Relaxed structures from a DFT study of an O vacancy near the interface of amorphous Al2O3 on amorphous InGa3Zn2O8

They can include metastable forms and reference structures, such as a clean host or a free molecule. Learned potentials proposed many of the starting structures, and made any amorphous part.

A periodic cell (Al52Ga30In10O157Zn20, charge +2), relaxed in r2SCAN:
269
Lattice="11 0 0 0 11 0 0 0 25.3497" pbc="T T T"
Ga 8.382 3.897 0.22
O 7.891 9.381 0.247
O 0.306 9.921 0.313
In 2.53 3.908 0.436
Zn 7.547 0.318 0.664
Zn 3.605 0.711 0.667
O 5.668 7.206 0.767
Ga 5.569 5.236 0.943
Ga 9.613 9.097 0.941
Ga 3.453 7.344 0.987
O 8.961 5.47 1.137
O 5.807 3.178 1.217
O 3.713 5.478 1.151
In 10.991 6.195 1.202
O 1.537 7.736 1.189
O 8.987 2.827 1.625
O 2.998 2.309 1.706
Zn 10.933 2.9 1.696
O 0.405 1.019 1.777
O 3.285 10.193 1.793
Zn 1.465 9.682 1.93
O 6.308 0.33 2.152
O 9.05 10.54 2.187
O 0.783 4.505 2.337
O 9.915 7.79 2.343
Ga 6.05 2.059 2.618
O 3.975 7.859 2.747
O 6.041 5.494 2.787
Zn 8.343 6.401 2.759
O 7.314 7.997 3.143
Ga 10.376 0.379 3.164
Ga 5.664 7.29 3.245
Zn 8.622 3.674 3.267
Ga 2.793 1.984 3.478
Ga 3.869 9.945 3.492
In 7.346 10.024 3.452
O 0.433 9.831 3.697
Zn 4.807 4.521 3.845
O 4.653 2.492 3.879
O 1.05 6.77 3.898
O 7.292 2.373 3.97
Ga 10.76 8.061 3.97
Ga 1.304 4.882 4.072
O 2.807 0.354 4.253
O 8.735 5.221 4.305
Zn 2.906 7.156 4.284
O 10.056 1.772 4.359
O 5.47 9.888 4.39
O 1.743 3 4.574
O 3.182 5.22 4.663
O 5.248 7.277 5.135
O 3.08 8.908 5.052
O 8.582 10.619 5.073
Ga 8.368 1.504 5.266
Zn 1.646 10.179 5.277
Ga 5.508 2.429 5.57
O 5.922 4.24 5.607
O 10.161 7.981 5.685
Zn 10.722 3.032 5.794
O 0.602 4.806 5.865
Ga 4.774 8.917 5.925
In 7.836 5.007 6.213
O 6.748 1.289 6.287
Zn 4.838 5.848 6.293
O 8.837 2.913 6.513
In 2.495 3.85 6.476
O 4.035 2.35 6.74
In 9.077 9.368 6.722
Zn 10.847 6.385 6.756
O 4.806 10.443 7.021
O 1.055 10.062 7.099
O 7.085 9.038 7.321
O 0.968 2.542 7.421
Ga 6.604 10.833 7.45
O 9.177 5.836 7.498
O 6.272 6.026 7.615
Zn 1.461 0.755 7.686
O 3.686 5.078 7.672
O 4.064 8.137 7.9
O 8.636 0.198 8.017
O 1.239 7.102 7.959
Ga 4.428 1.788 8.434
Ga 0.923 8.784 8.446
In 8.002 2.259 8.47
Zn 2.954 6.594 8.748
O 10.055 9.022 8.664
Ga 4.097 9.835 8.65
O 3.137 0.466 8.847
O 6.091 1.086 8.815
Ga 5.376 4.772 8.846
In 6.112 7.744 8.841
O 7.064 4.004 9.027
Ga 0.298 2.795 9.177
Zn 8.721 5.206 9.256
O 0.169 0.882 9.535
O 9.599 3.291 9.528
O 4.397 3.212 9.588
Ga 9.532 10.884 9.708
O 1.566 3.982 9.789
O 4.806 6.229 9.907
O 5.449 9.59 9.89
O 7.73 7.164 10
Ga 9.38 7.935 10.059
O 1.788 9.33 10.147
O 10.127 6.315 10.324
Zn 1.888 0.22 10.397
O 8.224 1.026 10.525
Zn 6.301 0.247 10.648
Ga 3.025 3.356 10.792
O 2.287 6.712 10.774
O 9.571 9.52 11.067
In 0.668 5.339 11.195
O 2.327 1.754 11.39
In 9.176 2.561 11.674
Ga 4.17 6.421 11.671
Ga 1.943 8.271 11.738
Zn 7.603 6.226 11.764
O 3.512 4.629 12.034
O 5.249 0.928 12.134
O 10.94 3.549 12.068
O 8.164 4.441 12.108
O 5.859 6.885 12.382
O 10.385 0.976 12.831
Ga 1.189 1.381 12.819
O 3.427 7.844 12.857
O 8.332 7.862 12.948
O 0.486 8.318 12.917
Ga 9.709 9.121 12.883
O 0.675 5.635 13.284
Zn 4.253 10.609 13.272
O 2.209 10.838 13.338
Ga 6.182 1.875 13.371
Ga 6.591 8.188 13.505
O 8.044 2.05 13.56
O 6.008 3.663 13.672
Zn 4.128 4.116 13.736
Al 0.167 4.033 13.842
Al 7.831 4.1 13.808
O 6.193 10.001 13.788
O 1.39 2.716 13.984
Al 0.667 7.075 14.233
O 9.637 10.016 14.473
Ga 9.461 0.947 14.57
O 9.514 4.003 14.563
O 7.472 5.628 14.748
Al 3.738 7.567 14.784
O 4.178 5.75 14.909
O 5.466 1.348 15.079
O 5.741 7.625 15.095
O 3.515 9.405 15.071
Al 2.046 10.457 15.094
O 2.094 6.895 15.195
O 10.314 7.29 15.297
Al 6.443 10.858 15.347
O 3.311 3.46 15.474
Al 5.849 5.802 15.596
O 0.85 4.315 15.729
Al 8.756 6.5 15.7
Al 1.518 2.535 15.773
Al 2.526 5.178 15.777
O 8.033 0.4 15.877
O 2.314 0.959 15.946
O 10.55 1.919 15.856
Al 9.958 8.99 15.979
O 0.724 9.638 15.961
Al 4.796 2.717 16.145
O 8.271 8.218 16.081
Al 9.803 3.565 16.356
O 5.822 4.149 16.449
O 5.791 9.799 16.557
Al 6.634 8.209 16.764
Al 4.131 9.372 16.796
O 8.116 2.885 16.936
O 9.016 5.192 16.895
O 4.041 7.655 16.962
O 6.706 6.377 17.161
Al 7.343 4.445 17.352
Al 8.015 1.223 17.466
O 2.615 5.321 17.529
O 4.378 1.947 17.632
O 2.925 10.23 17.594
O 1.629 2.594 17.703
Al 1.185 9.646 17.719
Al 2.749 1.048 17.887
O 10.249 9.155 18.022
O 10.405 3.494 18.148
Al 2.899 6.977 18.12
O 1.455 7.986 18.202
O 6.602 0.623 18.327
Al 1.29 4.35 18.34
O 9.441 0.845 18.439
O 0.973 0.239 18.528
Al 0.001 1.827 18.494
O 6.929 8.529 18.487
O 0.215 5.743 18.569
Al 9.553 5.072 18.935
Al 7.335 6.828 18.947
Al 10.836 7.447 18.942
O 7.594 4.803 19.071
O 9.087 6.883 19.053
Al 5.21 1.568 19.199
Al 9.548 10.284 19.31
Al 6.457 10.056 19.414
O 3.458 0.958 19.643
O 4.77 9.37 19.576
O 3.535 6.797 19.733
O 1.994 4.251 20.044
O 6.046 2.914 20.125
O 6.036 6.444 20.095
O 0.576 1.926 20.199
O 8.066 10.138 20.206
Al 1.093 0.175 20.441
Al 6.22 4.703 20.538
O 5.765 0.463 20.614
Al 4.978 7.851 20.584
O 2.2 9.759 20.573
O 9.875 4.721 20.659
O 0.273 7.519 20.659
O 10.55 10.337 20.729
Al 3.878 10.498 20.658
Al 3.035 5.509 20.814
Al 1.405 3.038 21.23
O 4.459 4.62 21.4
Al 6.658 1.81 21.481
Al 0.13 5.846 21.527
Al 1.819 8.17 21.518
O 6.334 8.666 21.503
O 1.886 6.266 21.91
O 3.692 8.19 21.86
Al 7.713 9.604 21.867
O 8.344 2.359 21.952
O 7.279 4.89 22.028
Al 8.963 4.213 22.129
O 1.099 0.439 22.24
O 2.781 2.462 22.245
O 0.503 3.985 22.378
O 4.001 10.931 22.479
Al 10.726 10.205 22.563
Al 4.219 3.405 22.672
O 9.196 9.079 22.697
O 7.198 0.132 22.825
O 5.711 2.466 22.843
O 9.88 6.049 22.77
Al 2.57 0.834 23.031
O 0.919 8.861 23.029
Al 6.673 5.778 23.447
Al 8.556 1.393 23.452
O 5.101 6.409 23.469
Al 9.345 7.498 23.539
Al 4.306 7.927 23.467
Al 5.469 10.819 23.512
O 10.049 0.491 23.873
O 9.336 3.76 23.931
O 7.674 7.133 24.029
Al 0.105 3.975 24.059
O 5.498 9.15 24.117
O 4.115 3.49 24.437
O 2.988 8.057 24.638
O 2.165 0.57 24.691
Al 5.774 2.603 24.769
O 6.709 4.582 24.828
Al 1.154 8.429 24.778
O 5.194 0.867 24.904
O 7.604 1.932 24.862
O 0.996 5.175 24.984
O 10.361 7.734 24.987
O 0.567 2.616 25.099
Al 6.678 8.208 25.066
Al 0.463 0.771 25.242

A periodic cell (Al52Ga30In10O157Zn20, charge +2), relaxed in r2SCAN:
269
Lattice="11 0 0 0 11 0 0 0 25.3497" pbc="T T T"
Ga 8.362 3.811 0.21
O 7.886 9.371 0.231
O 0.294 9.889 0.317
In 2.514 3.859 0.437
Zn 7.559 0.301 0.708
Zn 3.614 0.714 0.725
Ga 9.586 9.08 0.936
Ga 5.591 5.188 0.952
O 5.917 7.138 0.951
Ga 3.224 7.221 1.029
O 3.721 5.439 1.119
O 5.785 3.142 1.233
O 8.871 5.397 1.166
In 10.871 6.126 1.155
O 1.407 7.702 1.221
O 9.004 2.765 1.62
Zn 10.948 2.871 1.709
O 0.382 0.987 1.761
O 2.957 2.311 1.775
Zn 1.478 9.667 1.918
O 3.168 10.469 2.139
O 6.304 0.314 2.187
O 9.012 10.488 2.205
O 9.823 7.726 2.32
O 0.719 4.515 2.353
Ga 6.037 2.044 2.646
O 3.89 7.835 2.655
O 6.007 5.429 2.824
Zn 8.232 6.371 2.759
Ga 5.618 7.29 3.006
Ga 10.352 0.339 3.143
Zn 8.65 3.658 3.239
O 7.268 7.966 3.329
Ga 2.735 1.951 3.539
In 7.272 10 3.51
O 0.414 9.787 3.648
Ga 3.717 10.138 3.82
O 4.625 2.424 3.922
Zn 4.787 4.487 3.896
O 1.078 6.775 3.942
Ga 10.736 8.001 3.874
O 7.291 2.391 3.971
Ga 1.27 4.887 4.085
O 10.046 1.737 4.32
O 8.756 5.21 4.286
Zn 2.989 7.134 4.29
O 5.397 9.937 4.503
O 1.677 3.016 4.576
O 2.679 0.496 4.694
O 3.152 5.164 4.686
O 5.071 7.264 5.043
O 2.987 8.911 5.118
O 8.56 10.605 5.084
Ga 8.371 1.497 5.242
Zn 1.231 9.647 5.453
Ga 5.485 2.384 5.603
O 5.912 4.182 5.663
O 10.436 8.212 5.694
Zn 10.83 2.906 5.772
O 0.588 4.807 5.896
Ga 4.731 8.846 6.003
In 7.896 4.944 6.182
O 6.751 1.263 6.28
Zn 4.94 5.866 6.277
O 8.892 2.885 6.485
In 2.478 3.928 6.518
Zn 2.418 0.816 6.694
Zn 10.925 6.445 6.732
In 9.094 9.39 6.75
O 3.975 2.247 6.795
O 4.777 10.42 7.063
O 1.291 10.303 7.228
O 1.118 2.39 7.31
O 7.113 9.014 7.311
O 9.235 5.914 7.429
Ga 6.592 10.803 7.438
O 6.393 6.041 7.56
O 3.767 5.102 7.667
O 1.342 7.265 7.773
O 4.208 8.1 7.925
O 8.663 0.176 8.022
In 8.072 2.211 8.442
Ga 1.011 8.914 8.418
Ga 4.513 1.77 8.535
Zn 2.97 6.645 8.639
O 10.13 9.069 8.651
O 6.167 1.054 8.813
Ga 5.418 4.77 8.802
Ga 4.19 9.779 8.757
O 7.072 3.938 8.852
In 6.31 7.686 8.891
O 3.327 0.428 8.986
Ga 0.347 2.683 8.991
Zn 8.621 5.153 9.079
O 9.684 3.386 9.42
O 4.465 3.243 9.587
O 1.598 3.866 9.721
Ga 9.536 10.911 9.735
O 0.079 0.974 9.752
O 5.132 6.187 9.95
O 5.656 9.531 9.882
O 8.09 6.931 9.957
Ga 9.571 7.988 10.112
O 1.883 9.316 10.085
Zn 1.811 0.261 10.166
O 8.234 1.113 10.492
O 2.519 6.589 10.566
Zn 6.422 0.204 10.664
O 0.015 7.092 10.668
Ga 3.073 3.337 10.766
In 0.794 5.25 11.145
O 9.476 9.592 11.082
O 2.444 1.694 11.421
Ga 1.693 8.04 11.515
In 9.204 2.61 11.638
Ga 4.216 6.441 11.596
Zn 7.602 6.285 11.847
O 5.323 1.1 12.018
O 3.515 4.614 12.004
O 0.034 3.506 12.058
O 8.272 4.51 12.08
O 5.879 7.049 12.337
Zn 3.711 0.468 12.652
Ga 1.03 1.535 12.719
O 3.254 7.673 12.74
O 10.286 1.025 12.8
O 8.384 7.866 12.938
Ga 9.737 9.149 12.903
O 0.53 8.432 12.985
O 0.685 5.676 13.232
O 2.051 10.991 13.335
Ga 6.233 1.92 13.385
Ga 6.647 8.336 13.492
O 8.068 2.143 13.56
O 6.045 3.731 13.58
Zn 4.165 4.16 13.719
O 6.536 10.144 13.716
Al 7.878 4.137 13.784
Al 0.216 4.097 13.88
O 1.413 2.751 13.976
Al 0.681 7.117 14.217
Al 3.666 7.572 14.534
O 9.671 10.061 14.484
Ga 9.445 0.973 14.582
O 9.557 4.045 14.555
O 7.499 5.66 14.723
O 4.196 5.796 14.861
O 5.753 7.685 15.039
O 3.413 9.312 15.033
O 5.5 1.424 15.058
Al 2.044 10.468 15.052
O 2.1 6.892 15.192
O 10.326 7.314 15.296
Al 6.468 10.902 15.289
O 3.337 3.495 15.462
Al 5.863 5.872 15.554
O 0.885 4.341 15.731
Al 8.755 6.547 15.708
O 10.569 1.946 15.848
Al 1.549 2.543 15.765
Al 2.562 5.216 15.79
O 8.045 0.457 15.883
O 2.349 0.963 15.94
Al 9.973 9.019 15.976
O 0.729 9.674 15.976
Al 4.82 2.759 16.14
O 8.275 8.265 16.079
Al 9.824 3.588 16.355
O 5.838 4.202 16.408
O 5.764 9.857 16.485
Al 6.596 8.258 16.724
Al 4.112 9.338 16.679
O 8.131 2.921 16.941
O 9.043 5.217 16.889
O 6.757 6.413 17.121
O 4.213 7.675 17.116
Al 7.354 4.491 17.321
Al 8.039 1.256 17.466
O 2.653 5.35 17.547
O 4.403 1.987 17.628
O 2.984 10.222 17.587
O 1.654 2.601 17.698
Al 1.235 9.65 17.71
Al 2.787 1.04 17.862
O 10.277 9.152 18.046
O 10.427 3.498 18.146
Al 2.98 7.006 18.156
O 1.504 7.988 18.2
O 6.621 0.658 18.329
Al 1.321 4.364 18.339
O 6.939 8.583 18.445
O 1.015 0.237 18.531
O 9.454 0.839 18.453
Al 0.028 1.824 18.488
O 0.233 5.747 18.586
Al 9.56 5.087 18.921
Al 7.346 6.878 18.906
Al 10.865 7.462 18.925
O 9.1 6.901 19.046
O 7.59 4.829 19.051
Al 5.223 1.605 19.194
Al 9.539 10.265 19.32
Al 6.472 10.104 19.357
O 3.496 0.967 19.634
O 4.847 9.377 19.706
O 3.534 6.817 19.803
O 6.034 2.965 20.13
O 2.017 4.245 20.056
O 6.061 6.486 20.084
O 0.592 1.911 20.201
O 8.045 10.087 20.228
Al 1.107 0.163 20.444
Al 6.251 4.747 20.517
O 5.799 0.512 20.625
O 9.865 4.719 20.65
O 2.241 9.763 20.606
O 0.292 7.527 20.652
Al 5.001 7.854 20.672
O 10.554 10.338 20.733
Al 3.91 10.536 20.677
Al 3.032 5.511 20.846
Al 1.415 3.026 21.228
Al 6.644 1.868 21.476
O 4.472 4.664 21.463
Al 0.121 5.852 21.497
Al 1.838 8.155 21.527
O 6.327 8.563 21.714
O 1.861 6.243 21.935
O 3.686 8.133 21.947
Al 7.692 9.567 21.895
O 8.332 2.342 21.98
O 7.278 4.895 22.037
Al 8.976 4.222 22.14
O 1.109 0.422 22.261
O 2.788 2.443 22.252
O 0.486 3.95 22.371
O 4.025 10.918 22.508
Al 10.727 10.19 22.557
Al 4.215 3.4 22.684
O 9.203 9.064 22.693
O 9.877 6.035 22.751
O 7.195 0.068 22.892
O 5.709 2.467 22.863
O 0.911 8.843 23.035
Al 2.583 0.814 23.055
Al 8.525 1.326 23.453
Al 6.661 5.749 23.473
Al 9.326 7.479 23.511
Al 4.281 7.903 23.557
Al 5.473 10.764 23.567
O 5.102 6.401 23.695
O 10.047 0.47 23.882
O 9.343 3.773 23.946
O 7.68 7.094 24.04
Al 0.11 3.948 24.051
O 5.438 9.121 24.258
O 4.09 3.445 24.453
O 2.185 0.531 24.727
O 2.925 8.023 24.705
Al 5.764 2.581 24.775
O 6.692 4.513 24.823
Al 1.089 8.402 24.772
O 5.182 0.847 24.938
O 7.604 1.906 24.875
O 0.987 5.155 24.991
O 10.321 7.704 24.977
O 0.594 2.595 25.096
Al 6.694 8.159 25.09
Al 0.461 0.746 25.235

A periodic cell (Al52Ga30In10O157Zn20, charge +1, net moment 1 μB), relaxed in r2SCAN:
269
Lattice="11 0 0 0 11 0 0 0 25.3497" pbc="T T T"
Ga 8.349 3.852 0.212
O 7.88 9.383 0.209
O 0.284 9.893 0.312
In 2.492 3.862 0.444
Zn 7.604 0.332 0.746
Zn 3.589 0.716 0.746
O 5.841 7.149 0.887
Ga 9.573 9.088 0.936
Ga 5.572 5.2 0.954
Ga 3.25 7.237 1.006
O 3.703 5.442 1.091
O 8.859 5.445 1.132
O 5.757 3.16 1.22
In 10.875 6.143 1.174
O 1.417 7.708 1.19
O 8.982 2.805 1.61
Zn 10.93 2.874 1.73
O 0.343 0.991 1.764
O 2.926 2.313 1.78
Zn 1.453 9.652 1.938
O 3.147 10.452 2.134
O 6.287 0.347 2.171
O 8.994 10.518 2.177
O 9.818 7.747 2.316
O 0.707 4.522 2.35
Ga 6.018 2.074 2.645
O 3.874 7.832 2.645
O 5.998 5.462 2.809
Zn 8.216 6.377 2.763
Ga 5.591 7.315 3.053
Ga 10.32 0.351 3.171
O 7.251 8.006 3.25
Zn 8.665 3.668 3.271
In 7.248 10.035 3.51
Ga 2.721 2.001 3.562
O 0.388 9.803 3.654
Ga 3.683 10.183 3.833
O 4.609 2.471 3.913
Zn 4.78 4.533 3.908
O 1.055 6.793 3.893
Ga 10.704 8.011 3.895
O 7.277 2.427 3.952
Ga 1.246 4.915 4.096
O 10.018 1.812 4.285
O 8.734 5.243 4.294
Zn 2.957 7.164 4.278
O 5.374 9.951 4.478
O 1.647 3.06 4.581
O 2.666 0.538 4.703
O 3.133 5.206 4.68
O 5.075 7.287 5.035
O 8.6 10.645 5.024
O 2.97 8.933 5.106
Ga 8.352 1.535 5.236
Zn 1.204 9.644 5.479
Ga 5.467 2.435 5.603
O 5.904 4.231 5.653
O 10.447 8.231 5.717
Zn 10.803 2.938 5.796
O 0.557 4.855 5.91
Ga 4.737 8.883 6
O 6.723 1.272 6.224
In 7.865 5.001 6.223
Zn 4.868 5.89 6.282
O 8.858 2.919 6.486
In 2.437 3.967 6.549
Zn 2.43 0.834 6.736
In 9.038 9.402 6.727
O 3.97 2.327 6.786
Zn 10.908 6.468 6.816
O 4.727 10.495 7.029
O 7.012 9.062 7.202
O 1.099 2.401 7.301
O 1.317 10.287 7.251
O 9.171 6.008 7.444
Ga 6.549 10.863 7.432
O 6.304 6.089 7.575
O 3.726 5.129 7.684
O 1.303 7.245 7.937
O 4.129 8.175 7.881
O 8.599 0.178 8.014
Ga 4.49 1.877 8.534
In 8.064 2.27 8.464
Ga 1.012 8.943 8.466
O 10.109 9.074 8.644
Zn 2.986 6.658 8.741
Ga 4.081 9.873 8.706
O 6.15 1.15 8.793
Ga 5.445 4.839 8.838
In 6.172 7.79 8.835
O 3.246 0.555 8.88
O 7.142 4.061 8.931
Ga 0.377 2.655 9.012
Zn 8.837 5.205 9.183
O 9.699 3.308 9.424
O 4.489 3.312 9.643
O 0.077 0.929 9.73
O 1.594 3.909 9.713
Ga 9.534 10.874 9.709
O 4.861 6.287 9.896
O 5.524 9.628 9.853
O 7.787 7.193 9.99
Ga 9.454 7.933 10.013
Zn 1.853 0.328 10.209
O 1.928 9.381 10.151
O 10.192 6.304 10.27
O 8.237 1.046 10.525
Zn 6.358 0.267 10.628
Ga 3.038 3.356 10.781
O 2.314 6.719 10.751
In 0.721 5.297 11.14
O 9.593 9.498 11.063
O 2.412 1.741 11.404
In 9.258 2.552 11.616
Zn 7.645 6.225 11.729
Ga 4.197 6.417 11.652
Ga 1.979 8.294 11.717
O 3.509 4.643 12.029
O 5.299 0.959 12.106
O 10.997 3.537 12.057
O 8.219 4.437 12.085
O 5.89 6.858 12.379
O 10.417 0.975 12.845
Ga 1.226 1.37 12.779
O 3.452 7.818 12.85
O 0.522 8.318 12.915
Ga 9.732 9.103 12.871
O 8.352 7.847 12.969
Zn 4.251 10.67 13.185
O 0.706 5.622 13.259
Ga 6.226 1.887 13.357
O 2.251 10.839 13.355
Ga 6.601 8.182 13.484
O 8.083 2.065 13.556
O 6.037 3.674 13.656
Zn 4.151 4.109 13.715
Al 0.201 4.022 13.821
Al 7.876 4.087 13.781
O 6.17 9.991 13.769
O 1.396 2.686 13.991
Al 0.694 7.057 14.211
O 9.651 10.003 14.465
Ga 9.485 0.943 14.553
O 9.554 4.004 14.56
O 7.5 5.602 14.749
Al 3.746 7.546 14.725
O 4.196 5.736 14.905
O 5.482 1.351 15.062
O 5.756 7.609 15.085
O 3.498 9.349 15.091
Al 2.064 10.438 15.093
O 2.113 6.874 15.194
O 10.339 7.275 15.283
Al 6.437 10.846 15.324
O 3.327 3.446 15.468
Al 5.87 5.784 15.578
O 0.871 4.296 15.745
Al 8.782 6.483 15.686
Al 1.532 2.512 15.772
Al 2.547 5.163 15.782
O 8.032 0.385 15.86
O 10.563 1.9 15.876
O 2.33 0.935 15.965
Al 9.973 8.974 15.957
O 0.731 9.632 15.972
Al 4.81 2.704 16.135
O 8.29 8.197 16.086
Al 9.832 3.557 16.348
O 5.835 4.133 16.443
O 5.792 9.79 16.546
Al 6.634 8.191 16.744
Al 4.133 9.334 16.783
O 8.137 2.875 16.933
O 9.039 5.182 16.898
O 4.103 7.629 17.026
O 6.723 6.358 17.154
Al 7.358 4.435 17.336
Al 8.031 1.208 17.444
O 2.628 5.306 17.54
O 4.39 1.935 17.627
O 2.95 10.201 17.615
O 1.642 2.571 17.711
Al 1.201 9.624 17.724
Al 2.763 1.024 17.883
O 10.262 9.129 18.044
Al 2.924 6.959 18.138
O 10.419 3.475 18.153
O 1.471 7.962 18.205
O 6.615 0.619 18.322
Al 1.296 4.33 18.337
O 9.442 0.815 18.442
O 0.987 0.215 18.537
Al 0.009 1.8 18.486
O 6.932 8.52 18.47
O 0.22 5.724 18.585
Al 9.555 5.053 18.932
Al 7.333 6.815 18.93
Al 10.84 7.433 18.938
O 7.59 4.783 19.064
O 9.086 6.863 19.059
Al 5.215 1.564 19.193
Al 9.538 10.253 19.318
Al 6.461 10.057 19.371
O 3.473 0.945 19.642
O 4.801 9.349 19.634
O 3.525 6.785 19.768
O 6.029 2.91 20.134
O 1.995 4.227 20.052
O 6.035 6.434 20.089
O 0.573 1.898 20.203
O 8.045 10.089 20.215
Al 1.093 0.151 20.451
Al 6.22 4.695 20.532
O 5.772 0.456 20.611
Al 4.981 7.829 20.63
O 2.214 9.744 20.593
O 9.861 4.692 20.66
O 0.272 7.504 20.659
O 10.542 10.325 20.736
Al 3.892 10.499 20.671
Al 3.02 5.49 20.832
Al 1.397 3.013 21.232
O 4.451 4.619 21.431
Al 6.633 1.803 21.491
Al 0.115 5.826 21.519
Al 1.815 8.147 21.527
O 6.32 8.586 21.61
O 1.864 6.239 21.923
O 3.677 8.143 21.905
Al 7.682 9.572 21.881
O 8.318 2.331 21.97
O 7.259 4.876 22.033
Al 8.948 4.199 22.137
O 2.771 2.426 22.246
O 1.097 0.411 22.26
O 0.494 3.959 22.378
O 4.003 10.905 22.498
Al 10.709 10.188 22.567
Al 4.198 3.38 22.681
O 9.182 9.062 22.688
O 9.857 6.029 22.754
O 7.168 0.091 22.852
O 5.69 2.445 22.855
O 0.896 8.837 23.028
Al 2.568 0.804 23.061
Al 8.519 1.345 23.463
Al 6.643 5.749 23.461
Al 9.311 7.477 23.516
Al 4.272 7.9 23.521
O 5.072 6.384 23.587
Al 5.45 10.778 23.566
O 10.03 0.47 23.875
O 9.326 3.748 23.933
O 7.652 7.106 24.013
Al 0.094 3.944 24.058
O 5.448 9.115 24.198
O 4.069 3.443 24.442
O 2.168 0.529 24.729
O 2.928 8.031 24.674
Al 5.741 2.577 24.78
O 6.678 4.526 24.812
Al 1.084 8.405 24.774
O 5.138 0.851 24.929
O 7.577 1.902 24.872
O 0.963 5.158 24.988
O 10.311 7.711 24.97
O 0.578 2.592 25.094
Al 6.685 8.175 25.085
Al 0.45 0.747 25.256
